NaLaHf2O6 (R3)

NaLaHf2O6 was built from NaLaTi2O6 (R3; itself a constructed crystal) by replacing Ti by Hf.

How was it computed?
Our DFT code relaxed the cell in PBEsol, with our DFT code's soft PAW datasets, plane waves to 420 eV, Gaussian smearing of 0.02 eV. A copy was also relaxed with the hybrid HSE06 (our DFT code) and the machine-learned potential SevenNet-l3i5.

Computing times, on virtual CPUs of a shared AMD EPYC server
Method | k-points | One run
PBEsol (our DFT code) | 6×6×6 | 41 s on 1 CPU
r2SCAN (our DFT code) | 6×6×6 | 39 s on 1 CPU
MS1 (VASP) | 6×6×6 | not given
HSE06 (our DFT code) | 3×3×3 | 47 s on 1 CPU
HSE12s (our DFT code) | 3×3×3 | 56 s on 1 CPU
SevenNet-l3i5 | n/a | under 1 s on 1 CPU
One run is the wall time to compute the 10-atom cell from scratch, at fixed geometry with those k-points, plus any analysis of its bands, orbitals and charges, which differs between methods. Semilocal runs correct the energies, forces and stresses of HSE06 (our DFT code) and HSE12s (our DFT code) for a coarse k-mesh, and a single run's time leaves them out.

A static permittivity above about 25 can be sensitive to the pseudopotential for Hf. Programs then differ by 10 to 40%, and two that agree can share an error. The HSE06 k-mesh is coarse, which can put its gap about 0.05 eV off.

Where are the atoms?
The crystal is trigonal (R3). Its primitive cell in JSON:
{"lattice_angstrom": [[2.8502, 1.6456, 4.6916], [-2.8502, 1.6456, 4.6916], [0.0, -3.2911, 4.6916]], "species": ["O", "O", "O", "O", "O", "O", "Na", "Hf", "Hf", "La"], "fractional": [[0.9248, 0.5214, 0.1008], [0.5214, 0.1008, 0.9248], [0.1008, 0.9248, 0.5214], [0.0296, 0.4378, 0.5873], [0.4378, 0.5873, 0.0296], [0.5873, 0.0296, 0.4378], [0.9967, 0.9967, 0.9967], [0.7585, 0.7585, 0.7585], [0.26, 0.26, 0.26], [0.4964, 0.4964, 0.4964]]}

What does the calculation predict?
Property | PBEsol | HSE06 | SevenNet-l3i5
Band gap (eV) | 4.22 | 5.83 | n/a
Formation energy (eV/atom) | −3.278 | −3.342 | −3.281
Volume per atom (Å³) | 13.20 | 13.34 | 13.52
Mean static permittivity | 35.5 | n/a | n/a

In PBEsol the gap is nearly direct; the valence edge is mainly O p. r2SCAN in our DFT code disagrees on the mean static permittivity, giving 45.9.

What is known of its stability?
At 0 K, PBEsol finds no imaginary vibration at the zone centre.